Relaxed structures: P63/mmc Nb2GaC(0001) on R-3c Al2O3(0001)

7 cells of Nb2GaC(0001) on 3 of Al2O3(0001), with [1-540] along [10-10]; the film is strained by −0.5% and −0.5% in the plane and +0.5% along its normal. The learned potential PET-MAD placed the film on the substrate, for up to three pairs of terminations. DFT then relaxed up to 6 Å on each side of the interface, with the rest of the substrate held and the rest of the film rigid, and the same atoms of each slab alone.

The interface (48 Al, 14 C, 14 Ga, 28 Nb and 72 O atoms), relaxed in r2SCAN+rVV10:
176
Lattice="0 8.2256 0 -7.1236 -4.1128 0 0 0 43.2" pbc="T T F"
Al -2.374 -1.37 6.997
Al -4.748 2.742 6.997
Al 0.001 2.742 6.997
O -6.32 -2.845 7.19
O -4.053 -1.332 7.189
O -6.249 0.062 7.19
O -1.5 0.062 7.19
O -3.945 1.268 7.19
O -6.427 2.781 7.189
O -1.678 2.781 7.189
O -3.874 4.175 7.19
O -1.571 5.381 7.19
Al -2.374 1.37 8.072
Al -4.749 5.483 8.072
Al 0 5.483 8.072
Al -4.749 0 8.336
Al 0 0 8.336
Al -2.374 4.112 8.336
O -5.489 -1.463 9.336
O -3.112 0.089 9.336
O -5.646 1.371 9.337
O -0.896 1.371 9.337
O -3.115 2.649 9.336
O -5.486 4.202 9.336
O -0.737 4.202 9.336
O -3.271 5.484 9.337
O -0.74 6.762 9.336
Al -4.749 2.741 10.211
Al 0 2.741 10.211
Al -2.374 6.854 10.211
Al -4.749 -2.742 10.668
Al -2.375 1.371 10.668
Al 0 5.484 10.668
O -6.396 -2.631 11.514
O -3.829 -1.371 11.514
O -6.396 -0.111 11.514
O -1.647 -0.111 11.514
O -4.022 1.482 11.514
O -6.203 2.742 11.514
O -1.454 2.742 11.514
O -4.022 4.001 11.514
O -1.647 5.595 11.514
Al -4.749 0 12.352
Al 0 0 12.352
Al -2.374 4.113 12.352
Al -2.374 -1.371 12.834
Al -4.749 2.742 12.834
Al 0 2.742 12.834
O -5.476 -1.259 13.672
O -3.295 0 13.672
O -5.476 1.26 13.672
O -0.727 1.259 13.672
O -3.102 2.853 13.672
O -5.669 4.113 13.672
O -0.92 4.113 13.672
O -3.102 5.372 13.672
O -0.727 6.966 13.672
Al -4.749 -2.742 14.51
Al -2.374 1.371 14.51
Al 0 5.484 14.51
Al -4.749 0 14.993
Al 0 0 14.993
Al -2.374 4.113 14.993
O -6.203 -2.742 15.831
O -4.022 -1.482 15.831
O -6.396 0.111 15.831
O -1.647 0.111 15.831
O -3.829 1.371 15.831
O -6.396 2.63 15.831
O -1.647 2.631 15.831
O -4.022 4.224 15.831
O -1.454 5.484 15.831
Al -2.374 -1.371 16.669
Al -4.749 2.742 16.669
Al 0 2.742 16.669
Al -4.749 -2.742 17.152
Al -2.374 1.371 17.152
Al 0 5.484 17.152
O -5.669 -1.371 17.99
O -3.102 -0.111 17.99
O -5.476 1.482 17.99
O -0.727 1.482 17.99
O -3.295 2.742 17.99
O -5.476 4.001 17.99
O -0.727 4.001 17.99
O -3.102 5.595 17.99
O -0.92 6.855 17.99
Al -4.755 0.011 18.826
Al -2.362 4.112 18.826
Al -0.007 8.215 18.828
Al -7.117 -1.389 19.307
Al -2.396 -1.368 19.306
Al -4.738 2.758 19.306
O -6.226 -0.007 20.138
O -6.382 2.837 20.142
O -1.629 2.835 20.15
O -1.642 5.397 20.138
O -6.369 -2.855 20.202
O -4.039 -1.281 20.2
O -1.482 -0.013 20.159
O -4.02 1.289 20.154
O -3.842 4.136 20.201
Al -2.375 1.373 21.102
Al -0.005 5.482 21.087
Al -4.747 -2.742 21.244
Al -4.823 -0.048 21.416
Al -7.048 4.076 21.421
Al -2.381 4.198 21.418
O -3.291 0.2 22.317
O -0.897 1.176 22.314
O -5.673 1.282 22.272
O -2.942 2.744 22.31
O -0.803 4.258 22.26
O -0.653 6.793 22.286
O -5.568 -1.444 22.39
O -5.461 4.121 22.392
O -3.211 5.549 22.38
Al -2.318 -1.189 22.74
Al -4.629 2.594 22.727
Al -0.182 2.711 22.742
Nb -7.09 1.38 24.664
Nb -1.006 0.247 24.89
Nb -3.963 0.759 24.878
Nb -2.042 3.092 24.91
Nb -5.999 -1.576 24.982
Nb -5.083 3.784 24.986
Nb -3.044 6.009 25
C -5.724 0.226 26.008
C -6.785 3.098 26.013
C -1.626 4.86 26.043
C -2.649 -0.415 26.124
C -0.648 1.976 26.121
C -3.731 2.515 26.116
C -4.714 5.47 26.223
Nb -6.442 -3.363 27.344
Nb -5.429 1.915 27.28
Nb -0.294 3.728 27.294
Nb -1.299 6.62 27.304
Nb -4.363 -0.975 27.359
Nb -2.346 1.35 27.366
Nb -3.347 4.262 27.361
Ga -6.071 -1.576 29.508
Ga -0.983 0.187 29.508
Ga -4.036 0.774 29.508
Ga -7.089 1.362 29.508
Ga -2.001 3.124 29.508
Ga -5.054 3.712 29.508
Ga -3.018 6.062 29.508
Nb -6.413 -3.339 31.678
Nb -4.377 -0.988 31.678
Nb -2.342 1.362 31.678
Nb -5.395 1.949 31.678
Nb -0.307 3.712 31.678
Nb -3.36 4.3 31.678
Nb -1.325 6.65 31.678
C -2.682 -0.401 32.913
C -5.735 0.186 32.913
C -0.646 1.949 32.913
C -3.699 2.536 32.913
C -6.752 3.124 32.913
C -1.664 4.886 32.913
C -4.717 5.474 32.913
Nb -6.072 -1.576 34.144
Nb -0.984 0.187 34.144
Nb -4.037 0.774 34.144
Nb -7.09 1.362 34.144
Nb -2.002 3.124 34.144
Nb -5.055 3.712 34.144
Nb -3.019 6.062 34.144
Ga -6.404 -3.341 36.254
Ga -4.369 -0.991 36.254
Ga -2.334 1.36 36.254
Ga -5.387 1.947 36.254
Ga -0.298 3.71 36.254
Ga -3.351 4.297 36.254
Ga -1.316 6.647 36.254

The strained slab of P63/mmc Nb2GaC(0001) alone (14 C, 14 Ga and 28 Nb atoms), relaxed in r2SCAN+rVV10:
56
Lattice="0 8.2256 0 -7.1236 -4.1128 0 0 0 25.6" pbc="T T F"
Nb -6.11 -1.559 7.122
Nb -1.022 0.204 7.122
Nb -4.075 0.792 7.122
Nb -2.04 3.142 7.122
Nb -5.093 3.729 7.122
Nb -0.004 5.492 7.122
Nb -3.057 6.079 7.122
C -4.758 -2.745 8.279
C -2.723 -0.395 8.279
C -5.775 0.193 8.279
C -0.687 1.955 8.279
C -3.74 2.543 8.279
C -6.793 3.13 8.279
C -1.705 4.893 8.279
Nb -6.459 -3.345 9.524
Nb -4.424 -0.994 9.524
Nb -2.389 1.356 9.524
Nb -5.442 1.943 9.524
Nb -0.353 3.706 9.524
Nb -3.406 4.293 9.524
Nb -1.371 6.644 9.524
Ga -6.114 -1.568 11.709
Ga -1.026 0.194 11.709
Ga -4.079 0.782 11.709
Ga -2.044 3.132 11.709
Ga -5.097 3.72 11.709
Ga -0.009 5.482 11.709
Ga -3.062 6.07 11.709
Nb -6.456 -3.331 13.879
Nb -4.42 -0.981 13.879
Nb -2.385 1.369 13.879
Nb -5.438 1.957 13.879
Nb -0.35 3.72 13.879
Nb -3.403 4.307 13.879
Nb -1.368 6.657 13.879
C -4.76 -2.744 15.114
C -2.725 -0.394 15.114
C -5.778 0.194 15.114
C -0.689 1.956 15.114
C -3.742 2.544 15.114
C -6.795 3.132 15.114
C -1.707 4.894 15.114
Nb -6.115 -1.568 16.345
Nb -1.027 0.194 16.345
Nb -4.08 0.782 16.345
Nb -2.045 3.132 16.345
Nb -5.098 3.72 16.345
Nb -0.009 5.482 16.345
Nb -3.063 6.07 16.345
Ga -6.447 -3.333 18.455
Ga -4.412 -0.983 18.455
Ga -2.377 1.367 18.455
Ga -5.43 1.955 18.455
Ga -0.341 3.717 18.455
Ga -3.394 4.305 18.455
Ga -1.359 6.655 18.455

The interface (48 Al, 14 C, 14 Ga, 28 Nb and 72 O atoms), relaxed in r2SCAN+rVV10:
176
Lattice="0 8.2256 0 -7.1236 -4.1128 0 0 0 43.2" pbc="T T F"
Al -2.374 -1.37 6.988
Al -4.748 2.742 6.988
Al 0.001 2.742 6.988
O -6.32 -2.845 7.181
O -4.053 -1.332 7.18
O -6.249 0.062 7.181
O -1.5 0.062 7.181
O -3.945 1.268 7.181
O -6.427 2.781 7.18
O -1.678 2.781 7.18
O -3.874 4.175 7.181
O -1.571 5.381 7.181
Al -2.374 1.37 8.063
Al -4.749 5.483 8.063
Al 0 5.483 8.063
Al -4.749 0 8.327
Al 0 0 8.327
Al -2.374 4.112 8.327
O -5.489 -1.463 9.327
O -3.112 0.089 9.328
O -5.646 1.371 9.328
O -0.896 1.371 9.328
O -3.115 2.649 9.327
O -5.486 4.202 9.328
O -0.737 4.202 9.328
O -3.271 5.484 9.328
O -0.74 6.762 9.327
Al -4.749 2.741 10.202
Al 0 2.741 10.202
Al -2.374 6.854 10.202
Al -4.749 -2.742 10.659
Al -2.375 1.371 10.659
Al 0 5.484 10.659
O -6.396 -2.631 11.505
O -3.829 -1.371 11.505
O -6.396 -0.111 11.505
O -1.647 -0.111 11.505
O -4.022 1.482 11.505
O -6.203 2.742 11.505
O -1.454 2.742 11.505
O -4.022 4.001 11.505
O -1.647 5.595 11.505
Al -4.749 0 12.343
Al 0 0 12.343
Al -2.374 4.113 12.343
Al -2.374 -1.371 12.825
Al -4.749 2.742 12.825
Al 0 2.742 12.825
O -5.476 -1.259 13.663
O -3.295 0 13.663
O -5.476 1.26 13.663
O -0.727 1.259 13.663
O -3.102 2.853 13.663
O -5.669 4.113 13.663
O -0.92 4.113 13.663
O -3.102 5.372 13.663
O -0.727 6.966 13.663
Al -4.749 -2.742 14.501
Al -2.374 1.371 14.501
Al 0 5.484 14.501
Al -4.749 0 14.984
Al 0 0 14.984
Al -2.374 4.113 14.984
O -6.203 -2.742 15.822
O -4.022 -1.482 15.822
O -6.396 0.111 15.822
O -1.647 0.111 15.822
O -3.829 1.371 15.822
O -6.396 2.63 15.822
O -1.647 2.631 15.822
O -4.022 4.224 15.822
O -1.454 5.484 15.822
Al -2.374 -1.371 16.66
Al -4.749 2.742 16.66
Al 0 2.742 16.66
Al -4.749 -2.742 17.143
Al -2.374 1.371 17.143
Al 0 5.484 17.143
O -5.669 -1.371 17.981
O -3.102 -0.111 17.981
O -5.476 1.482 17.981
O -0.727 1.482 17.981
O -3.295 2.742 17.981
O -5.476 4.001 17.981
O -0.727 4.001 17.981
O -3.102 5.595 17.981
O -0.92 6.855 17.981
Al -0.001 0 18.795
Al -2.373 4.109 18.793
Al -4.748 0 18.873
Al -2.381 -1.365 19.296
Al -4.743 2.727 19.296
Al 0 2.748 19.304
O -6.359 -2.821 20.13
O -1.478 0.012 20.13
O -6.381 2.816 20.14
O -1.642 2.834 20.101
O -3.835 4.11 20.079
O -1.63 5.386 20.09
O -4.039 -1.256 20.223
O -4.04 1.258 20.231
O -6.197 -0.002 20.263
Al -4.713 5.422 21.047
Al -2.355 1.378 21.125
Al -0.052 5.506 21.094
Al -2.358 4.109 21.349
Al -7.114 -4.101 21.375
Al -4.755 0.015 21.58
O -0.853 1.317 22.234
O -3.058 2.697 22.191
O -5.542 4.25 22.212
O -0.781 4.235 22.204
O -3.258 5.437 22.163
O -0.681 6.826 22.231
O -3.147 0.083 22.465
O -5.477 -1.332 22.723
O -5.561 1.365 22.655
Al -2.325 6.765 22.744
Al -0.14 2.763 22.824
Al -4.651 2.901 22.795
Ga -4.973 -1.659 24.744
Ga -6.019 1.218 24.73
Ga -2.985 0.613 24.885
Ga -0.074 0.032 25.039
Ga -2.124 5.999 25.046
Ga -1.124 2.99 25.068
Ga -4.068 3.562 25.061
Nb -4.747 0.111 26.999
Nb -6.747 -2.243 27.12
Nb -5.798 3.026 27.134
Nb -0.676 4.845 27.086
Nb -3.755 5.411 27.119
Nb -1.708 -0.439 27.176
Nb -2.713 2.454 27.158
C -3.416 -1.057 28.34
C -6.446 -0.48 28.309
C -4.44 1.84 28.338
C -2.383 4.222 28.325
C -5.44 4.779 28.348
C -1.342 1.295 28.372
C -0.366 6.566 28.36
Nb -5.104 -1.669 29.564
Nb -0.013 0.087 29.585
Nb -3.084 0.675 29.585
Nb -6.122 1.249 29.564
Nb -1.032 3.039 29.572
Nb -4.087 3.613 29.576
Nb -2.053 5.956 29.578
Ga -6.797 -2.251 31.738
Ga -1.709 -0.489 31.738
Ga -4.762 0.099 31.738
Ga -2.727 2.449 31.738
Ga -5.78 3.036 31.738
Ga -0.692 4.799 31.738
Ga -3.744 5.387 31.738
Nb -5.1 -1.662 33.909
Nb -0.011 0.101 33.909
Nb -3.064 0.688 33.909
Nb -6.117 1.276 33.909
Nb -1.029 3.038 33.909
Nb -4.082 3.626 33.909
Nb -2.047 5.976 33.909
C -3.403 -1.076 35.133
C -6.455 -0.489 35.133
C -1.367 1.274 35.133
C -4.42 1.861 35.133
C -2.385 4.212 35.133
C -5.438 4.799 35.133
C -0.35 6.562 35.133
Nb -6.796 -2.251 36.299
Nb -1.707 -0.488 36.299
Nb -4.76 0.099 36.299
Nb -2.725 2.449 36.299
Nb -5.778 3.037 36.299
Nb -0.69 4.799 36.299
Nb -3.743 5.387 36.299

The strained slab of P63/mmc Nb2GaC(0001) alone (14 C, 14 Ga and 28 Nb atoms), relaxed in r2SCAN+rVV10:
56
Lattice="0 8.2256 0 -7.1236 -4.1128 0 0 0 25.6" pbc="T T F"
Ga -5.019 -1.861 7.087
Ga -2.984 0.49 7.087
Ga -6.037 1.077 7.087
Ga -0.949 2.84 7.087
Ga -4.002 3.427 7.087
Ga -7.055 4.015 7.087
Ga -1.967 5.777 7.087
Nb -6.682 -2.361 9.272
Nb -1.594 -0.598 9.272
Nb -4.647 -0.011 9.272
Nb -2.612 2.34 9.272
Nb -5.665 2.927 9.272
Nb -0.576 4.69 9.272
Nb -3.629 5.277 9.272
C -3.301 -1.206 10.503
C -6.354 -0.618 10.503
C -1.265 1.144 10.503
C -4.318 1.732 10.503
C -2.283 4.082 10.503
C -5.336 4.67 10.503
C -0.247 6.432 10.503
Nb -5.005 -1.81 11.733
Nb -2.969 0.54 11.733
Nb -6.022 1.128 11.733
Nb -0.934 2.89 11.733
Nb -3.987 3.478 11.733
Nb -7.04 4.065 11.733
Nb -1.952 5.828 11.733
Ga -6.691 -2.383 13.892
Ga -1.603 -0.62 13.892
Ga -4.655 -0.033 13.892
Ga -2.62 2.317 13.892
Ga -5.673 2.905 13.892
Ga -0.585 4.668 13.892
Ga -3.638 5.255 13.892
Nb -4.993 -1.793 16.063
Nb -2.958 0.557 16.063
Nb -6.011 1.144 16.063
Nb -0.922 2.907 16.063
Nb -3.975 3.495 16.063
Nb -7.028 4.082 16.063
Nb -1.94 5.845 16.063
C -3.296 -1.208 17.288
C -6.349 -0.62 17.288
C -1.261 1.142 17.288
C -4.314 1.73 17.288
C -2.278 4.08 17.288
C -5.331 4.668 17.288
C -0.243 6.43 17.288
Nb -6.689 -2.383 18.453
Nb -1.601 -0.62 18.453
Nb -4.654 -0.032 18.453
Nb -2.618 2.318 18.453
Nb -5.671 2.905 18.453
Nb -0.583 4.668 18.453
Nb -3.636 5.255 18.453
